Relaxed surfaces of Hf2Au3 (I4/mmm)

Miller indices refer to the conventional cell with roughly a = 3.5 Å, c = 15.0 Å. A slab's termination, or an adsorbate's site, needn't be the most stable one. Unless it was free, the lattice is the bulk crystal's, which may come from another functional.

A (001) slab (6 Au and 4 Hf atoms), relaxed in r2SCAN+rVV10:
10
Lattice="3.4817 0 0 0 3.4817 0 0 0 28.7875" pbc="T T F"
Au 0 0 7.556
Hf 1.741 1.741 8.849
Au 0 0 10.706
Hf 1.741 1.741 12.193
Au 0 0 13.65
Au 1.741 1.741 15.138
Hf 0 0 16.595
Au 1.741 1.741 18.081
Hf 0 0 19.939
Au 1.741 1.741 21.231

A (110) slab (18 Au and 12 Hf atoms), relaxed in r2SCAN+rVV10 with the first 10 atoms held:
30
Lattice="4.9239 0 0 -2.4619 7.6635 0 0 0 27.3097" pbc="T T F"
Au 0 0 12.424
Hf 2.462 1.637 12.424
Au 0 3.062 12.424
Au 2.462 4.602 12.424
Hf 0 6.026 12.424
Au 2.462 0 14.886
Hf 0 1.637 14.886
Au 2.462 3.062 14.886
Au 0 4.602 14.886
Hf 2.462 6.026 14.886
Au 0 3.048 7.39
Au 2.462 4.616 7.39
Hf 2.462 1.671 7.507
Hf 0 5.992 7.507
Au 0 0 7.692
Hf 0 1.67 9.898
Au 2.462 3.05 9.94
Au 0 4.613 9.94
Hf 2.462 5.994 9.898
Au 2.462 0 10.185
Au 0 0 17.125
Hf 2.462 1.67 17.412
Au 0 3.05 17.37
Au 2.462 4.613 17.37
Hf 0 5.994 17.412
Au 2.462 0 19.618
Hf 0 1.671 19.803
Hf 2.462 5.992 19.803
Au 2.462 3.048 19.919
Au 0 4.616 19.919

A (112) slab (36 Au and 24 Hf atoms), relaxed in r2SCAN+rVV10:
60
Lattice="4.9239 0 0 0 16.0985 0 0 0 29.0638" pbc="T T F"
Au 0 0.004 7.927
Hf 2.462 1.513 8.185
Hf 2.462 9.395 8.284
Au 0 2.89 8.353
Au 0 10.665 8.403
Au 2.462 4.257 8.828
Au 2.462 12.177 8.846
Au 2.462 14.972 9.093
Hf 0 13.549 9.161
Hf 0 5.613 9.296
Au 2.462 7.008 9.577
Hf 0 8.69 10.339
Hf 0 0.724 10.419
Au 2.462 2.07 10.832
Au 2.462 10.143 10.863
Au 0 11.592 11.221
Au 0 3.628 11.271
Hf 2.462 13.072 11.548
Hf 2.462 4.985 11.574
Au 0 14.492 11.926
Au 0 6.578 12.444
Hf 2.462 8.095 12.666
Hf 2.462 16.091 12.667
Au 0 1.398 13.137
Au 0 9.446 13.151
Au 2.462 2.872 13.596
Au 2.462 10.967 13.612
Hf 0 12.298 13.927
Hf 0 4.213 14.079
Au 2.462 5.76 14.343
Au 2.462 13.869 14.721
Hf 0 15.416 14.985
Hf 0 7.332 15.137
Au 2.462 0.659 15.468
Au 2.462 8.663 15.452
Au 0 2.134 15.926
Au 0 10.183 15.913
Hf 2.462 3.538 16.397
Hf 2.462 11.534 16.397
Au 0 13.052 16.62
Au 0 5.138 17.138
Hf 2.462 6.558 17.516
Hf 2.462 14.645 17.49
Au 0 8.038 17.843
Au 0 16.002 17.792
Au 2.462 1.461 18.232
Au 2.462 9.486 18.2
Hf 0 2.807 18.645
Hf 0 10.94 18.724
Au 2.462 12.622 19.486
Hf 0 14.017 19.767
Hf 0 6.081 19.902
Au 2.462 4.657 19.971
Au 2.462 7.453 20.218
Au 2.462 15.373 20.235
Au 0 0.641 20.71
Au 0 8.965 20.66
Hf 2.462 10.234 20.779
Hf 2.462 2.018 20.879
Au 0 3.527 21.137

A (105) slab (18 Au and 12 Hf atoms), relaxed in r2SCAN+rVV10 with the first 10 atoms held:
30
Lattice="3.4817 0 0 -1.7409 11.5972 0 0 0 26.661" pbc="T T F"
Hf 1.741 10.353 12.101
Au 1.741 1.144 12.18
Au 1.741 5.781 12.178
Au 0 8.105 12.183
Hf 0 3.533 12.259
Hf 1.741 7.74 14.402
Au 1.741 3.168 14.478
Au 0 5.492 14.483
Au 0 10.128 14.481
Hf 0 0.92 14.56
Au 1.741 10.921 7.41
Au 1.741 1.799 7.46
Hf 0 4.053 7.612
Hf 0 8.808 7.682
Au 1.741 6.33 7.786
Hf 0 1.322 9.611
Au 1.741 8.408 9.897
Au 0 10.717 9.873
Au 1.741 3.552 10.05
Hf 0 6.123 9.965
Au 0 7.72 16.611
Hf 1.741 5.149 16.696
Au 1.741 0.556 16.788
Au 0 2.865 16.764
Hf 1.741 9.951 17.05
Au 0 4.943 18.875
Hf 1.741 2.465 18.979
Hf 1.741 7.219 19.049
Au 0 9.473 19.201
Au 0 0.351 19.251
